Relaxed structures from a DFT study of these cases:
- bis(tert-butylimido)bis(dimethylamido)molybdenum adsorbed on a full inhibitor layer of aniline (bound by aniline → C6H6N* + ½ H2; 4.5 per nm²) on bare TiN(100)
- the reaction Mo(NtBu)2(NMe2)2 → Mo(NtBu)2(NMe2)* + NMe2* (Mo(NtBu)2(NMe2)2 = bis(tert-butylimido)bis(dimethylamido)molybdenum) at a full inhibitor layer of aniline (bound by aniline → C6H6N* + ½ H2; 4.5 per nm²) on bare TiN(100)
- the reaction [C6H6N]* + Mo(NtBu)2(NMe2)2 → NMe2* + [C6H6N]Mo(NtBu)2(NMe2) (Mo(NtBu)2(NMe2)2 = bis(tert-butylimido)bis(dimethylamido)molybdenum) at a full inhibitor layer of aniline (bound by aniline → C6H6N* + ½ H2; 4.5 per nm²) on bare TiN(100)
- bis(tert-butylimido)bis(dimethylamido)molybdenum adsorbed on a full inhibitor layer of aniline (bound by aniline → C6H6N* + ½ H2; 4.5 per nm²), less one molecule per cell, on bare TiN(100)
- the reaction [C6H5N]H* + Mo(NtBu)2(NMe2)2 → [C6H5N]Mo(NtBu)2(NMe2)* + HNMe2 (Mo(NtBu)2(NMe2)2 = bis(tert-butylimido)bis(dimethylamido)molybdenum) at a full inhibitor layer of aniline (bound by aniline → C6H6N* + ½ H2; 4.5 per nm²), less one molecule per cell, on bare TiN(100)
- the reaction Mo(NtBu)2(NMe2)2 → Mo(NtBu)2(NMe2)* + NMe2* (Mo(NtBu)2(NMe2)2 = bis(tert-butylimido)bis(dimethylamido)molybdenum) at a full inhibitor layer of aniline (bound by aniline → C6H6N* + ½ H2; 4.5 per nm²), less one molecule per cell, on bare TiN(100)

They can include metastable forms and reference structures, such as a clean host or a free molecule. Learned potentials proposed many of the starting structures, and made any amorphous part.

A slab (C60H78MoN92Ti80), relaxed in r2SCAN+rVV10 with the first 80 atoms held:
311
Lattice="13.3585 0 0 0 13.3585 0 0 0 32.5" pbc="T T F"
N 0 0 6
N 6.679 0 6
Ti 4.676 0.668 6
Ti 11.355 0.668 6
N 2.672 1.336 6
N 9.351 1.336 6
Ti 0.668 2.004 6
Ti 7.347 2.004 6
N 5.343 2.672 6
N 12.023 2.672 6
Ti 3.34 3.34 6
Ti 10.019 3.34 6
N 1.336 4.008 6
N 8.015 4.008 6
Ti 6.011 4.676 6
Ti 12.691 4.676 6
N 4.008 5.343 6
N 10.687 5.343 6
Ti 2.004 6.011 6
Ti 8.683 6.011 6
N 0 6.679 6
N 6.679 6.679 6
Ti 4.676 7.347 6
Ti 11.355 7.347 6
N 2.672 8.015 6
N 9.351 8.015 6
Ti 0.668 8.683 6
Ti 7.347 8.683 6
N 5.343 9.351 6
N 12.023 9.351 6
Ti 3.34 10.019 6
Ti 10.019 10.019 6
N 1.336 10.687 6
N 8.015 10.687 6
Ti 6.011 11.355 6
Ti 12.691 11.355 6
N 4.008 12.023 6
N 10.687 12.023 6
Ti 2.004 12.691 6
Ti 8.683 12.691 6
Ti 0 0 8.112
Ti 6.679 0 8.112
N 4.676 0.668 8.112
N 11.355 0.668 8.112
Ti 2.672 1.336 8.112
Ti 9.351 1.336 8.112
N 0.668 2.004 8.112
N 7.347 2.004 8.112
Ti 5.343 2.672 8.112
Ti 12.023 2.672 8.112
N 3.34 3.34 8.112
N 10.019 3.34 8.112
Ti 1.336 4.008 8.112
Ti 8.015 4.008 8.112
N 6.011 4.676 8.112
N 12.691 4.676 8.112
Ti 4.008 5.343 8.112
Ti 10.687 5.343 8.112
N 2.004 6.011 8.112
N 8.683 6.011 8.112
Ti 0 6.679 8.112
Ti 6.679 6.679 8.112
N 4.676 7.347 8.112
N 11.355 7.347 8.112
Ti 2.672 8.015 8.112
Ti 9.351 8.015 8.112
N 0.668 8.683 8.112
N 7.347 8.683 8.112
Ti 5.343 9.351 8.112
Ti 12.023 9.351 8.112
N 3.34 10.019 8.112
N 10.019 10.019 8.112
Ti 1.336 10.687 8.112
Ti 8.015 10.687 8.112
N 6.011 11.355 8.112
N 12.691 11.355 8.112
Ti 4.008 12.023 8.112
Ti 10.687 12.023 8.112
N 2.004 12.691 8.112
N 8.683 12.691 8.112
Ti 4.7 0.651 10.221
Ti 11.379 0.651 10.223
N 2.678 1.329 10.237
N 9.357 1.329 10.237
Ti 0.67 2.002 10.231
Ti 7.35 2.003 10.232
N 5.338 2.678 10.241
N 12.018 2.678 10.241
Ti 3.311 3.355 10.222
Ti 9.991 3.353 10.221
Ti 6.056 4.687 10.229
Ti 12.736 4.686 10.229
N 4.007 5.343 10.248
N 10.687 5.343 10.248
Ti 1.961 6.005 10.221
Ti 8.64 6.005 10.22
Ti 4.699 7.331 10.222
Ti 11.379 7.331 10.222
N 2.678 8.008 10.236
N 9.358 8.009 10.238
Ti 0.67 8.682 10.232
Ti 7.35 8.682 10.232
N 5.338 9.357 10.241
N 12.018 9.358 10.242
Ti 3.311 10.033 10.222
Ti 9.991 10.034 10.222
Ti 6.056 11.366 10.229
Ti 12.736 11.366 10.23
N 4.007 12.022 10.248
N 10.687 12.022 10.249
Ti 1.96 12.684 10.221
Ti 8.64 12.685 10.222
N 6.677 0.007 10.259
N 13.356 0.006 10.26
N 1.338 4.001 10.255
N 8.018 4.002 10.254
N 6.677 6.686 10.258
N 13.356 6.686 10.259
N 1.338 10.681 10.256
N 8.018 10.681 10.255
Ti 2.665 1.342 12.223
Ti 9.339 1.342 12.226
Ti 5.353 2.663 12.224
Ti 12.032 2.662 12.223
Ti 4.001 5.345 12.238
Ti 10.682 5.346 12.237
Ti 2.662 8.021 12.224
Ti 9.342 8.021 12.226
Ti 5.353 9.343 12.224
Ti 12.032 9.342 12.225
Ti 4.001 12.025 12.238
Ti 10.682 12.026 12.239
N 4.646 0.669 12.325
N 11.326 0.669 12.328
N 0.671 2.005 12.331
N 7.35 2.007 12.332
N 3.362 3.331 12.335
N 10.042 3.333 12.329
N 6.006 4.68 12.34
N 12.685 4.679 12.342
N 2.015 6.016 12.325
N 8.695 6.017 12.323
N 4.646 7.348 12.326
N 11.326 7.348 12.329
N 0.671 8.684 12.331
N 7.35 8.685 12.332
N 3.361 10.012 12.333
N 10.041 10.012 12.334
N 6.005 11.358 12.341
N 12.685 11.359 12.345
N 2.016 12.695 12.326
N 8.694 12.696 12.325
Ti 1.37 4.002 12.534
Ti 8.051 4.007 12.528
Ti 6.651 6.669 12.522
Ti 13.33 6.668 12.524
Ti 1.37 10.682 12.534
Ti 8.05 10.683 12.533
Ti 6.649 13.347 12.521
Ti 13.331 13.347 12.53
H 2.81 1.72 14.444
H 9.605 1.802 14.387
H 2.908 8.45 14.393
H 9.586 8.468 14.443
N 6.58 0.172 14.49
N 13.271 0.176 14.497
N 1.439 4.044 14.497
N 8.134 4.052 14.492
N 6.592 6.852 14.491
N 13.272 6.852 14.494
N 1.44 10.708 14.501
N 8.119 10.729 14.496
H 5.181 4.57 14.601
H 11.838 4.588 14.616
H 5.158 11.256 14.625
H 11.866 11.256 14.644
H 0.465 0.986 14.773
H 7.14 0.976 14.771
H 1.058 4.935 14.813
H 7.752 4.935 14.826
H 0.476 7.654 14.776
H 7.143 7.66 14.776
H 1.044 11.585 14.838
H 7.721 11.611 14.815
C 2.452 2.031 15.424
C 9.172 2.03 15.359
C 2.509 8.7 15.374
C 9.169 8.731 15.414
C 8.462 3.234 15.539
C 5.242 5.11 15.541
C 1.794 9.903 15.55
C 1.776 3.259 15.566
C 11.897 5.136 15.552
C 5.964 6.319 15.595
C 12.631 6.337 15.6
C 8.448 9.934 15.56
C 5.209 11.815 15.555
C 11.905 11.821 15.57
C 5.931 13.024 15.593
C 12.625 13.032 15.606
H 10.003 0.263 16.234
H 3.38 6.954 16.251
H 10.029 7.004 16.338
H 3.278 0.29 16.354
C 9.47 1.187 16.419
C 2.844 7.876 16.438
C 2.771 1.234 16.514
C 9.481 7.924 16.499
H 4.207 3.59 16.631
H 10.834 3.639 16.647
C 4.715 4.544 16.694
C 11.352 4.587 16.704
H 4.172 10.311 16.665
H 10.841 10.335 16.68
C 4.674 11.268 16.714
C 11.348 11.29 16.726
C 6.031 0.325 16.835
C 12.714 0.346 16.844
C 6.08 6.954 16.848
C 12.748 6.981 16.85
H 6.555 1.273 16.881
H 13.241 1.293 16.889
C 8.114 3.575 16.865
C 1.469 3.663 16.885
H 6.605 7.9 16.907
H 13.29 7.918 16.907
C 1.473 10.256 16.88
C 8.084 10.3 16.875
H 7.594 4.51 17.045
H 0.969 4.615 17.037
H 7.547 11.23 17.031
H 0.943 11.188 17.058
C 9.102 1.536 17.712
C 2.514 8.245 17.736
C 2.456 1.653 17.801
C 9.103 8.301 17.782
C 8.439 2.744 17.923
C 4.859 5.172 17.926
C 11.489 5.227 17.931
C 1.842 9.449 17.942
C 4.805 11.92 17.936
C 11.459 11.958 17.941
C 1.815 2.88 17.971
C 5.542 6.385 17.989
C 12.189 6.43 17.99
C 8.408 9.498 17.955
C 5.483 13.137 17.982
C 12.141 13.172 17.986
H 9.335 0.872 18.533
H 2.783 7.606 18.567
H 9.345 7.669 18.628
H 2.712 1.034 18.651
H 4.445 4.719 18.818
H 11.055 4.788 18.821
H 4.384 11.482 18.833
H 11.029 11.54 18.843
H 5.585 0.314 18.919
H 12.228 0.344 18.929
H 8.158 3.04 18.929
H 5.656 6.9 18.937
H 12.3 6.953 18.935
H 1.598 9.761 18.95
H 8.102 9.81 18.946
H 1.575 3.233 18.968
H 0.938 12.058 19.416
H 12.791 10.113 19.689
H 8.899 12.089 19.681
H 12.723 2.516 19.805
H 10.302 2.043 20.226
H 7.273 12.214 20.368
C 0.928 12.195 20.507
C 8.327 12.444 20.54
H 8.441 0.169 20.606
H 12.653 4.069 20.648
H 1.021 13.26 20.717
C 12.807 2.996 20.782
C 12.866 10.269 20.775
H 9.221 9.85 20.938
H 1.811 11.681 20.917
H 10.121 3.614 21.026
H 0.346 9.659 21.143
N 13.066 11.67 21.086
C 10.369 2.56 21.184
H 0.459 2.833 21.163
H 11.951 9.899 21.238
H 7.573 10.013 21.579
C 11.779 2.415 21.759
C 8.623 10.262 21.753
C 8.817 11.783 21.832
H 9.636 2.126 21.867
N 12.094 1.027 21.971
N 10.219 12.042 22.017
Mo 11.841 12.667 22.258
H 8.943 9.791 22.684
H 6.976 12.141 22.929
H 11.644 4.199 22.989
C 8.045 12.347 23.031
H 8.189 0.068 23.095
C 11.874 3.138 23.109
H 12.88 3.045 23.521
H 11.169 2.703 23.819
H 8.401 11.897 23.958
N 12.255 12.363 24.158
H 0.251 0.598 24.288
H 10.957 10.734 24.383
C 13.203 13.16 24.909
C 11.665 11.319 24.968
H 0.68 12.544 25.272
H 12.434 10.638 25.36
H 12.724 0.257 25.788
H 11.134 11.744 25.834

A slab (C60H78MoN92Ti80), relaxed in r2SCAN+rVV10 with the first 80 atoms held:
311
Lattice="13.3585 0 0 0 13.3585 0 0 0 32.5" pbc="T T F"
N 0 0 6
N 6.679 0 6
Ti 4.676 0.668 6
Ti 11.355 0.668 6
N 2.672 1.336 6
N 9.351 1.336 6
Ti 0.668 2.004 6
Ti 7.347 2.004 6
N 5.343 2.672 6
N 12.023 2.672 6
Ti 3.34 3.34 6
Ti 10.019 3.34 6
N 1.336 4.008 6
N 8.015 4.008 6
Ti 6.011 4.676 6
Ti 12.691 4.676 6
N 4.008 5.343 6
N 10.687 5.343 6
Ti 2.004 6.011 6
Ti 8.683 6.011 6
N 0 6.679 6
N 6.679 6.679 6
Ti 4.676 7.347 6
Ti 11.355 7.347 6
N 2.672 8.015 6
N 9.351 8.015 6
Ti 0.668 8.683 6
Ti 7.347 8.683 6
N 5.343 9.351 6
N 12.023 9.351 6
Ti 3.34 10.019 6
Ti 10.019 10.019 6
N 1.336 10.687 6
N 8.015 10.687 6
Ti 6.011 11.355 6
Ti 12.691 11.355 6
N 4.008 12.023 6
N 10.687 12.023 6
Ti 2.004 12.691 6
Ti 8.683 12.691 6
Ti 0 0 8.112
Ti 6.679 0 8.112
N 4.676 0.668 8.112
N 11.355 0.668 8.112
Ti 2.672 1.336 8.112
Ti 9.351 1.336 8.112
N 0.668 2.004 8.112
N 7.347 2.004 8.112
Ti 5.343 2.672 8.112
Ti 12.023 2.672 8.112
N 3.34 3.34 8.112
N 10.019 3.34 8.112
Ti 1.336 4.008 8.112
Ti 8.015 4.008 8.112
N 6.011 4.676 8.112
N 12.691 4.676 8.112
Ti 4.008 5.343 8.112
Ti 10.687 5.343 8.112
N 2.004 6.011 8.112
N 8.683 6.011 8.112
Ti 0 6.679 8.112
Ti 6.679 6.679 8.112
N 4.676 7.347 8.112
N 11.355 7.347 8.112
Ti 2.672 8.015 8.112
Ti 9.351 8.015 8.112
N 0.668 8.683 8.112
N 7.347 8.683 8.112
Ti 5.343 9.351 8.112
Ti 12.023 9.351 8.112
N 3.34 10.019 8.112
N 10.019 10.019 8.112
Ti 1.336 10.687 8.112
Ti 8.015 10.687 8.112
N 6.011 11.355 8.112
N 12.691 11.355 8.112
Ti 4.008 12.023 8.112
Ti 10.687 12.023 8.112
N 2.004 12.691 8.112
N 8.683 12.691 8.112
Ti 4.7 0.651 10.221
Ti 11.379 0.651 10.223
N 2.678 1.33 10.237
N 9.358 1.33 10.236
Ti 0.67 2.002 10.231
Ti 7.35 2.003 10.231
N 5.339 2.678 10.241
N 12.018 2.678 10.241
Ti 3.311 3.355 10.222
Ti 9.991 3.354 10.221
Ti 6.056 4.687 10.229
Ti 12.736 4.686 10.229
N 4.007 5.343 10.248
N 10.687 5.343 10.248
Ti 1.961 6.005 10.221
Ti 8.641 6.006 10.22
Ti 4.699 7.331 10.222
Ti 11.379 7.331 10.222
N 2.678 8.009 10.236
N 9.358 8.009 10.238
Ti 0.67 8.682 10.231
Ti 7.35 8.682 10.231
N 5.338 9.357 10.241
N 12.018 9.357 10.242
Ti 3.311 10.034 10.222
Ti 9.991 10.034 10.222
Ti 6.056 11.366 10.229
Ti 12.736 11.366 10.23
N 4.007 12.023 10.248
N 10.687 12.023 10.249
Ti 1.961 12.684 10.221
Ti 8.641 12.685 10.222
N 6.677 0.007 10.259
N 13.356 0.006 10.259
N 1.339 4.002 10.255
N 8.018 4.002 10.254
N 6.677 6.686 10.258
N 13.356 6.686 10.259
N 1.338 10.681 10.255
N 8.018 10.681 10.255
Ti 2.664 1.342 12.223
Ti 9.34 1.343 12.226
Ti 5.353 2.664 12.224
Ti 12.032 2.663 12.224
Ti 4.002 5.345 12.238
Ti 10.682 5.346 12.238
Ti 2.662 8.021 12.225
Ti 9.342 8.021 12.226
Ti 5.353 9.343 12.224
Ti 12.032 9.343 12.225
Ti 4.001 12.025 12.238
Ti 10.681 12.026 12.24
N 4.646 0.669 12.326
N 11.326 0.669 12.329
N 0.671 2.006 12.331
N 7.35 2.008 12.331
N 3.362 3.331 12.334
N 10.042 3.333 12.329
N 6.006 4.68 12.34
N 12.685 4.679 12.342
N 2.015 6.016 12.324
N 8.695 6.018 12.322
N 4.646 7.348 12.327
N 11.326 7.348 12.329
N 0.671 8.685 12.33
N 7.35 8.686 12.332
N 3.361 10.012 12.333
N 10.041 10.012 12.334
N 6.005 11.359 12.342
N 12.685 11.359 12.345
N 2.016 12.695 12.326
N 8.694 12.696 12.324
Ti 1.37 4.003 12.533
Ti 8.05 4.007 12.527
Ti 6.651 6.67 12.521
Ti 13.33 6.668 12.524
Ti 1.37 10.682 12.533
Ti 8.05 10.684 12.533
Ti 6.65 13.347 12.521
Ti 13.332 13.348 12.53
H 2.823 1.732 14.444
H 9.599 1.805 14.389
H 2.918 8.462 14.393
H 9.585 8.472 14.444
N 6.585 0.178 14.489
N 13.274 0.178 14.497
N 1.44 4.048 14.495
N 8.13 4.055 14.49
N 6.594 6.854 14.491
N 13.273 6.854 14.495
N 1.438 10.709 14.5
N 8.115 10.729 14.495
H 5.176 4.578 14.602
H 11.839 4.59 14.616
H 5.159 11.266 14.625
H 11.86 11.264 14.637
H 0.473 0.985 14.775
H 7.147 0.981 14.769
H 1.06 4.94 14.81
H 7.746 4.938 14.822
H 0.477 7.656 14.775
H 7.147 7.662 14.775
H 1.038 11.585 14.836
H 7.717 11.613 14.814
C 2.455 2.037 15.423
C 9.172 2.038 15.363
C 2.513 8.706 15.373
C 9.168 8.735 15.415
C 8.46 3.241 15.539
C 5.239 5.117 15.542
C 1.791 9.904 15.549
C 1.775 3.262 15.565
C 11.898 5.138 15.552
C 5.965 6.324 15.595
C 12.632 6.339 15.6
C 8.445 9.936 15.561
C 5.207 11.826 15.554
C 11.897 11.829 15.564
C 5.933 13.033 15.593
C 12.622 13.036 15.604
H 10.012 0.278 16.242
H 3.391 6.962 16.25
H 10.034 7.011 16.34
H 3.282 0.296 16.352
C 9.476 1.201 16.425
C 2.849 7.881 16.437
C 2.771 1.238 16.512
C 9.484 7.93 16.5
H 4.199 3.602 16.634
H 10.835 3.641 16.648
C 4.711 4.553 16.695
C 11.354 4.589 16.705
H 4.163 10.329 16.665
H 10.819 10.348 16.667
C 4.668 11.284 16.713
C 11.331 11.3 16.716
C 6.033 0.337 16.833
C 12.712 0.347 16.843
C 6.085 6.958 16.848
C 12.75 6.983 16.85
H 6.559 1.284 16.879
H 13.246 1.29 16.891
C 8.113 3.585 16.865
C 1.463 3.664 16.883
H 6.613 7.903 16.907
H 13.291 7.921 16.906
C 1.462 10.253 16.879
C 8.08 10.302 16.876
H 7.59 4.519 17.041
H 0.961 4.614 17.034
H 7.541 11.23 17.03
H 0.926 11.18 17.056
C 9.113 1.555 17.718
C 2.512 8.246 17.734
C 2.45 1.654 17.798
C 9.109 8.309 17.784
C 8.443 2.76 17.926
C 4.858 5.182 17.927
C 11.492 5.229 17.932
C 1.833 9.445 17.941
C 4.797 11.939 17.934
C 11.438 11.967 17.932
C 1.806 2.879 17.969
C 5.546 6.391 17.99
C 12.192 6.432 17.991
C 8.41 9.503 17.956
C 5.478 13.154 17.979
C 12.13 13.176 17.981
H 9.353 0.896 18.541
H 2.702 1.033 18.649
H 2.783 7.607 18.565
H 9.354 7.678 18.63
H 4.443 4.729 18.82
H 11.06 4.789 18.823
H 4.37 11.504 18.831
H 10.999 11.552 18.831
H 5.577 0.335 18.915
H 12.215 0.347 18.925
H 8.164 3.059 18.931
H 5.663 6.906 18.938
H 12.304 6.955 18.936
H 1.582 9.754 18.948
H 8.104 9.817 18.948
H 1.56 3.229 18.964
H 0.88 12.027 19.406
H 12.752 10.092 19.634
H 8.847 12.086 19.701
H 12.682 2.492 19.794
H 10.253 2.114 20.263
H 7.229 12.332 20.374
C 0.861 12.146 20.499
C 8.294 12.5 20.547
H 8.476 0.217 20.585
H 12.693 4.033 20.661
C 12.767 10.24 20.723
H 0.971 13.205 20.727
C 12.807 2.952 20.776
H 1.731 11.61 20.909
H 9.015 9.865 21.027
H 0.46 2.744 21.131
H 10.158 3.677 21.093
H 0.208 9.606 21.135
H 11.816 9.893 21.129
N 12.983 11.634 21.054
C 10.364 2.611 21.227
H 7.379 10.157 21.652
C 11.779 2.397 21.768
C 8.442 10.341 21.825
H 9.629 2.197 21.921
C 8.737 11.846 21.859
N 12.04 0.994 21.951
N 10.154 12.015 22.037
Mo 11.783 12.637 22.246
H 8.726 9.877 22.771
H 6.925 12.358 22.941
H 11.743 4.164 23.03
C 8.004 12.496 23.038
H 8.22 0.207 23.069
C 11.935 3.093 23.126
H 12.947 2.955 23.51
H 11.232 2.673 23.847
H 8.331 12.053 23.98
N 12.221 12.334 24.141
H 0.299 0.502 24.216
H 10.837 10.788 24.438
C 13.204 13.114 24.864
C 11.589 11.347 24.992
H 0.644 12.472 25.262
H 12.326 10.635 25.388
H 12.742 0.272 25.719
H 11.104 11.828 25.854

A slab (C54H72MoN91Ti80), relaxed in r2SCAN+rVV10 with the first 80 atoms held:
298
Lattice="13.3585 0 0 0 13.3585 0 0 0 32.5" pbc="T T F"
N 0 0 6
N 6.679 0 6
Ti 4.676 0.668 6
Ti 11.355 0.668 6
N 2.672 1.336 6
N 9.351 1.336 6
Ti 0.668 2.004 6
Ti 7.347 2.004 6
N 5.343 2.672 6
N 12.023 2.672 6
Ti 3.34 3.34 6
Ti 10.019 3.34 6
N 1.336 4.008 6
N 8.015 4.008 6
Ti 6.011 4.676 6
Ti 12.691 4.676 6
N 4.008 5.343 6
N 10.687 5.343 6
Ti 2.004 6.011 6
Ti 8.683 6.011 6
N 0 6.679 6
N 6.679 6.679 6
Ti 4.676 7.347 6
Ti 11.355 7.347 6
N 2.672 8.015 6
N 9.351 8.015 6
Ti 0.668 8.683 6
Ti 7.347 8.683 6
N 5.343 9.351 6
N 12.023 9.351 6
Ti 3.34 10.019 6
Ti 10.019 10.019 6
N 1.336 10.687 6
N 8.015 10.687 6
Ti 6.011 11.355 6
Ti 12.691 11.355 6
N 4.008 12.023 6
N 10.687 12.023 6
Ti 2.004 12.691 6
Ti 8.683 12.691 6
Ti 0 0 8.112
Ti 6.679 0 8.112
N 4.676 0.668 8.112
N 11.355 0.668 8.112
Ti 2.672 1.336 8.112
Ti 9.351 1.336 8.112
N 0.668 2.004 8.112
N 7.347 2.004 8.112
Ti 5.343 2.672 8.112
Ti 12.023 2.672 8.112
N 3.34 3.34 8.112
N 10.019 3.34 8.112
Ti 1.336 4.008 8.112
Ti 8.015 4.008 8.112
N 6.011 4.676 8.112
N 12.691 4.676 8.112
Ti 4.008 5.343 8.112
Ti 10.687 5.343 8.112
N 2.004 6.011 8.112
N 8.683 6.011 8.112
Ti 0 6.679 8.112
Ti 6.679 6.679 8.112
N 4.676 7.347 8.112
N 11.355 7.347 8.112
Ti 2.672 8.015 8.112
Ti 9.351 8.015 8.112
N 0.668 8.683 8.112
N 7.347 8.683 8.112
Ti 5.343 9.351 8.112
Ti 12.023 9.351 8.112
N 3.34 10.019 8.112
N 10.019 10.019 8.112
Ti 1.336 10.687 8.112
Ti 8.015 10.687 8.112
N 6.011 11.355 8.112
N 12.691 11.355 8.112
Ti 4.008 12.023 8.112
Ti 10.687 12.023 8.112
N 2.004 12.691 8.112
N 8.683 12.691 8.112
N 13.357 0.008 10.24
Ti 4.692 0.655 10.227
Ti 11.346 0.658 10.235
N 2.678 1.33 10.25
N 9.352 1.333 10.243
Ti 0.685 2.03 10.215
Ti 7.355 1.987 10.231
N 5.343 2.676 10.24
N 12.015 2.677 10.241
Ti 3.319 3.346 10.227
Ti 9.989 3.367 10.235
N 1.338 4.009 10.249
Ti 6.055 4.689 10.233
Ti 12.716 4.686 10.22
N 4.007 5.343 10.245
N 10.684 5.347 10.246
Ti 1.96 6.003 10.226
Ti 8.646 6.004 10.221
Ti 4.696 7.332 10.221
Ti 11.384 7.326 10.224
N 2.677 8.007 10.237
N 9.359 8.011 10.247
Ti 0.676 8.688 10.229
Ti 7.347 8.677 10.228
N 12.016 9.349 10.237
N 5.338 9.358 10.241
Ti 3.31 10.032 10.223
Ti 9.989 10.045 10.224
Ti 12.724 11.341 10.219
Ti 6.053 11.367 10.238
N 4.015 12.02 10.246
N 10.688 12.023 10.245
Ti 1.992 12.679 10.228
Ti 8.651 12.679 10.222
N 6.677 0.001 10.26
N 8.016 4 10.257
N 0 6.687 10.256
N 6.677 6.685 10.259
N 1.338 10.685 10.256
N 8.014 10.68 10.258
Ti 13.351 -0.001 12.228
Ti 9.356 1.332 12.244
Ti 5.351 2.653 12.221
Ti 12.03 2.665 12.223
Ti 4.001 5.352 12.239
Ti 2.654 8.028 12.229
Ti 9.35 8.017 12.231
Ti 5.35 9.337 12.22
Ti 12.041 9.343 12.223
Ti 3.994 12.033 12.243
N 4.65 0.667 12.336
Ti 2.654 1.348 12.275
N 0.658 1.99 12.311
N 7.35 1.984 12.311
N 3.364 3.343 12.34
N 6.01 4.678 12.334
N 12.674 4.667 12.305
Ti 10.681 5.366 12.27
N 8.691 6.022 12.325
N 4.648 7.351 12.325
N 11.35 7.36 12.316
N 0.672 8.694 12.328
N 7.349 8.678 12.326
N 3.356 10.016 12.337
N 10.031 10.001 12.317
N 12.681 11.36 12.343
Ti 10.691 12.036 12.256
N 1.999 12.702 12.346
N 8.706 12.692 12.328
N 11.36 0.673 12.39
N 10.029 3.342 12.351
N 2.008 6.02 12.358
N 6.014 11.348 12.357
Ti 1.363 4.006 12.481
Ti 8.03 3.994 12.511
Ti 13.348 6.646 12.497
Ti 6.66 6.678 12.504
Ti 1.352 10.696 12.524
Ti 8.053 10.678 12.531
Ti 6.664 13.347 12.542
H 10.803 10.947 14.228
H 9.867 2.079 14.41
N 1.224 3.876 14.446
H 4.944 4.745 14.43
H 2.868 8.54 14.378
N 6.594 0.202 14.503
H 3.205 2.101 14.518
N 7.91 3.911 14.479
H 11.058 5.072 14.54
N 13.221 6.674 14.489
N 6.568 6.881 14.496
N 8.142 10.677 14.515
N 1.382 10.776 14.509
H 5.168 11.278 14.54
H 7.139 1.007 14.806
H 0.583 4.586 14.808
H 7.233 4.595 14.805
H 7.175 7.63 14.823
H 0.633 7.194 14.907
H 7.217 10.611 14.936
H 1.049 11.665 14.875
C 10.939 6.04 15.045
C 2.325 1.818 15.1
C 1.256 2.739 15.202
C 12.066 6.872 15.212
C 10.412 11.257 15.192
C 2.41 8.736 15.345
C 9.392 2.207 15.38
C 4.991 5.25 15.392
C 8.402 3.195 15.539
H 8.892 5.68 15.53
C 5.836 6.374 15.54
C 1.692 9.932 15.539
C 9.044 11.06 15.473
C 5.233 11.791 15.495
C 5.954 13.001 15.58
C 9.737 6.331 15.684
H 3.243 0.035 15.866
C 2.382 0.692 15.917
H 12.363 11.724 15.911
C 0.213 2.425 16.097
C 11.947 7.955 16.104
H 12.721 3.097 16.156
H 3.228 6.957 16.19
C 11.319 11.612 16.181
H 10.611 0.711 16.287
H 3.688 3.829 16.318
H 12.809 8.595 16.266
C 2.692 7.874 16.392
C 9.861 1.472 16.456
C 4.318 4.698 16.474
C 9.629 7.434 16.521
H 4.149 10.262 16.531
C 4.665 11.21 16.624
C 10.749 8.231 16.739
C 6.018 0.263 16.845
C 1.365 0.432 16.829
C 5.919 6.936 16.834
C 8.641 11.261 16.813
H 6.558 1.199 16.936
C 0.271 1.296 16.895
C 7.941 3.438 16.853
C 1.317 10.227 16.866
H 7.191 4.207 17.013
H 8.698 7.646 17.031
H 6.515 7.833 16.975
H 0.759 11.134 17.054
H 7.594 11.13 17.07
H 10.682 9.091 17.394
C 10.904 11.796 17.492
H 1.451 12.953 17.505
H 12.816 1.093 17.583
C 9.379 1.709 17.737
H 11.627 3.908 17.727
C 4.449 5.246 17.744
C 2.318 8.194 17.692
H 0.747 4.667 17.837
C 9.55 11.621 17.79
C 8.425 2.707 17.923
C 5.248 6.378 17.906
C 1.644 9.39 17.917
C 4.755 11.831 17.864
C 5.428 13.049 17.957
H 11.147 5.585 18.06
H 0.192 6.319 18.173
H 11.611 12.067 18.268
C 11.421 4.633 18.518
H 2.555 7.525 18.508
H 9.748 1.132 18.577
H 3.925 4.812 18.586
C 0.457 5.364 18.63
H 4.304 11.374 18.736
H 9.197 11.768 18.804
H 5.501 0.199 18.913
H 8.048 2.917 18.917
H 5.337 6.842 18.881
H 1.358 9.672 18.923
H 10.57 4.266 19.091
H 12.214 9.251 19.118
H 13.321 2.759 19.325
H 8.624 5.41 19.314
H 1.318 5.52 19.285
C 12.633 4.812 19.432
H 9.768 9.446 19.615
H 6.966 5.141 19.887
H 7.681 6.762 19.948
C 13.015 3.479 20.087
C 7.89 5.697 20.068
C 12.381 9.115 20.198
H 13.25 8.468 20.321
N 12.301 5.755 20.469
H 12.167 3.074 20.643
H 12.626 10.101 20.624
C 10.04 9.355 20.677
H 0.486 3.622 20.782
N 11.223 8.542 20.846
H 9.461 3.6 20.928
H 10.207 10.375 21.057
H 9.198 8.922 21.215
H 7.807 3.338 21.524
C 8.422 5.421 21.479
Mo 11.3 6.702 21.554
C 8.718 3.927 21.657
N 9.633 6.169 21.675
H 6.45 5.334 22.39
H 7.197 6.942 22.42
C 7.392 5.873 22.521
H 9.114 3.739 22.656
H 0.638 5.901 22.713
N 12.136 6.623 23.336
H 7.764 5.685 23.529
C 0.122 6.179 23.63
H 0.7 6.971 24.128
H 0.112 5.309 24.304
H 10.38 7.269 24.284
C 11.382 6.924 24.535
H 11.877 7.708 25.126
H 11.287 6.035 25.178
